Relaxed structures: Fm-3m KF(100) on Fm-3m MnS(100)

2 cells of KF(100) on 1 of MnS(100), with [011] along [011]; the film is strained by −2.3% and −2.7% in the plane and +1.1% along its normal. The learned potential PET-MAD placed the film on the substrate, for up to three pairs of terminations. DFT then relaxed up to 6 Å on each side of the interface, with the rest of the substrate held and the rest of the film rigid, and the same atoms of each slab alone.

The interface (14 F, 14 K, 14 Mn and 14 S atoms), relaxed in r2SCAN+rVV10:
56
Lattice="3.646 0 0 0 7.261 0 0 0 48" pbc="T T F"
S 1.822 1.75 6.686
S 1.822 5.382 6.686
Mn 3.644 3.568 6.873
Mn 3.644 7.199 6.871
Mn 1.822 1.754 9.306
Mn 1.822 5.384 9.305
S 3.646 3.567 9.39
S 0 7.198 9.387
S 1.823 1.753 11.962
Mn 0 3.568 11.962
S 1.823 5.383 11.962
Mn 0 7.199 11.962
Mn 1.823 1.768 14.534
S 0 3.584 14.534
Mn 1.823 5.399 14.534
S 0 7.214 14.534
S 1.823 1.784 17.107
Mn 0 3.599 17.107
S 1.823 5.415 17.107
Mn 0 7.23 17.107
S 0.001 3.602 19.627
Mn 1.823 1.739 19.693
Mn 1.823 5.443 19.715
S 0 7.227 19.723
Mn 0.001 3.666 22.053
S 1.824 1.859 22.263
S 1.824 5.42 22.274
Mn 0.001 0.033 22.435
F 0.002 0.009 24.633
K 1.825 1.852 25.241
K 1.824 5.427 25.247
F 0.002 3.64 25.467
K 0.01 0.004 27.956
F 1.832 1.778 27.956
K 0.01 3.635 27.963
F 1.832 5.491 27.958
F 0.012 0.003 30.611
K 1.835 1.818 30.611
F 0.012 3.633 30.611
K 1.835 5.448 30.611
K 0.012 0.003 33.278
F 1.835 1.818 33.278
K 0.012 3.633 33.278
F 1.835 5.448 33.278
F 0.012 0.003 35.946
K 1.835 1.818 35.946
F 0.012 3.633 35.946
K 1.835 5.448 35.946
K 0.021 0.01 38.614
F 1.842 1.825 38.623
K 0.021 3.64 38.614
F 1.842 5.455 38.623
F 0.013 0.002 41.263
K 1.836 1.817 41.287
F 0.013 3.632 41.263
K 1.836 5.448 41.287

The strained slab of Fm-3m KF(100) alone (14 F and 14 K atoms), relaxed in r2SCAN+rVV10:
28
Lattice="3.646 0 0 0 7.261 0 0 0 30.24" pbc="T T F"
K 1.843 1.797 7.108
F 0.017 3.61 7.134
K 1.843 5.426 7.108
F 0.019 7.241 7.133
F 1.843 1.797 9.784
K 0.02 3.613 9.792
F 1.841 5.428 9.781
K 0.018 7.242 9.791
K 1.843 1.787 12.457
F 0.02 3.602 12.457
K 1.843 5.417 12.457
F 0.02 7.233 12.457
F 1.843 1.787 15.124
K 0.02 3.602 15.124
F 1.843 5.417 15.124
K 0.02 7.233 15.124
K 1.843 1.787 17.791
F 0.02 3.602 17.791
K 1.843 5.417 17.791
F 0.02 7.233 17.791
F 1.849 1.794 20.468
K 0.029 3.609 20.46
F 1.849 5.424 20.468
K 0.029 7.24 20.46
K 1.843 1.787 23.132
F 0.02 3.601 23.109
K 1.843 5.417 23.132
F 0.02 7.232 23.109
